Relaxed surfaces of Ta2Ga2C (P63/mmc)

Miller indices refer to the conventional cell with roughly a = 3.1 Å, c = 18.4 Å. A slab's termination, or an adsorbate's site, needn't be the most stable one. Unless it was free, the lattice is the bulk crystal's, which may come from another functional.

A (0001) slab with CO added as an adsorbate (9 C, 16 Ga, 1 O and 16 Ta atoms), relaxed in r2SCAN with the first 20 atoms held:
42
Lattice="3.0913 5.3543 0 -3.0913 5.3543 0 0 0 31.0254" pbc="T T F"
Ga -0.101 1.81 6.163
Ga -1.467 4.487 6.163
Ga 1.625 4.487 6.163
Ga -0.101 7.164 6.163
Ta -0.002 3.582 8.382
Ta -1.566 6.259 8.382
Ta 1.526 6.259 8.382
Ta -0.002 8.937 8.382
C -1.552 2.69 9.629
C 1.539 2.69 9.629
C -0.015 5.367 9.629
C 3.076 5.367 9.629
Ta -0.01 1.797 10.863
Ta -1.557 4.474 10.863
Ta 1.534 4.474 10.863
Ta -0.01 7.151 10.863
Ga -0.018 3.579 13.035
Ga -1.55 6.257 13.035
Ga 1.542 6.257 13.035
Ga -0.018 8.934 13.035
Ga -0.022 3.573 15.484
Ga -1.547 6.262 15.483
Ga 1.544 6.26 15.485
Ga -0.015 8.934 15.482
Ta -0.004 1.79 17.667
Ta -1.562 4.476 17.655
Ta 1.534 4.466 17.657
Ta -0.007 7.142 17.658
C -0.024 5.368 18.887
C 3.077 5.36 18.895
C -1.542 8.031 18.906
C 1.54 8.039 18.891
Ta -0.007 3.581 20.108
Ta -0.004 8.924 20.129
Ta -1.564 6.238 20.186
Ta 1.526 6.234 20.156
Ga -0.516 2.237 22.405
Ga -0.294 4.977 22.385
Ga -0.083 7.403 22.358
Ga 2.313 4.69 22.455
C -0.335 0.779 23.94
O -0.161 0.798 25.093

A (0001) slab with CO added as an adsorbate (9 C, 16 Ga, 1 O and 16 Ta atoms), relaxed in r2SCAN with the first 20 atoms held:
42
Lattice="3.0913 5.3543 0 -3.0913 5.3543 0 0 0 31.0254" pbc="T T F"
Ga -0.101 1.81 6.163
Ga -1.467 4.487 6.163
Ga 1.625 4.487 6.163
Ga -0.101 7.164 6.163
Ta -0.002 3.582 8.382
Ta -1.566 6.259 8.382
Ta 1.526 6.259 8.382
Ta -0.002 8.937 8.382
C -1.552 2.69 9.629
C 1.539 2.69 9.629
C -0.015 5.367 9.629
C 3.076 5.367 9.629
Ta -0.01 1.797 10.863
Ta -1.557 4.474 10.863
Ta 1.534 4.474 10.863
Ta -0.01 7.151 10.863
Ga -0.018 3.579 13.035
Ga -1.55 6.257 13.035
Ga 1.542 6.257 13.035
Ga -0.018 8.934 13.035
Ga -0.029 3.57 15.485
Ga -1.561 6.255 15.481
Ga 1.533 6.262 15.485
Ga -0.009 8.931 15.485
Ta -0.013 1.792 17.657
Ta -1.561 4.473 17.657
Ta 1.526 4.468 17.667
Ta -0.024 7.143 17.66
C 1.529 2.679 18.894
C -0.023 5.363 18.893
C 3.083 5.367 18.877
C 1.524 8.037 18.883
Ta -0.023 3.571 20.129
Ta 1.542 6.251 20.127
Ta -0.012 8.948 20.129
Ta -1.559 6.256 20.167
Ga 1.489 4.448 22.223
Ga -0.119 1.769 22.342
Ga -1.583 4.387 22.344
Ga 0.26 7.324 22.284
C -1.69 6.176 23.165
O -0.703 6.759 23.807

A (0001) slab (8 C, 16 Ga and 16 Ta atoms), relaxed in r2SCAN with the first 20 atoms held:
40
Lattice="3.0913 5.3543 0 -3.0913 5.3543 0 0 0 31.0254" pbc="T T F"
Ga -0.101 1.81 6.163
Ga -1.467 4.487 6.163
Ga 1.625 4.487 6.163
Ga -0.101 7.164 6.163
Ta -0.002 3.582 8.382
Ta -1.566 6.259 8.382
Ta 1.526 6.259 8.382
Ta -0.002 8.937 8.382
C -1.552 2.69 9.629
C 1.539 2.69 9.629
C -0.015 5.367 9.629
C 3.076 5.367 9.629
Ta -0.01 1.797 10.863
Ta -1.557 4.474 10.863
Ta 1.534 4.474 10.863
Ta -0.01 7.151 10.863
Ga -0.018 3.579 13.035
Ga -1.55 6.257 13.035
Ga 1.542 6.257 13.035
Ga -0.018 8.934 13.035
Ga -0.004 3.568 15.486
Ga -1.551 6.241 15.482
Ga 1.535 6.277 15.485
Ga -0.026 8.943 15.485
Ta -0.006 1.792 17.665
Ta -1.556 4.475 17.654
Ta 1.525 4.48 17.663
Ta -0.022 7.152 17.65
C 0.003 0.01 18.899
C 1.528 2.689 18.901
C -0.033 5.376 18.897
C 1.534 8.038 18.88
Ta 1.534 6.259 20.115
Ta -0.007 8.942 20.116
Ta -0.018 3.587 20.167
Ta -1.539 6.261 20.185
Ga -1.179 2.374 22.377
Ga 1.62 3.935 22.384
Ga -2.081 4.696 22.442
Ga 0.11 5.898 22.489
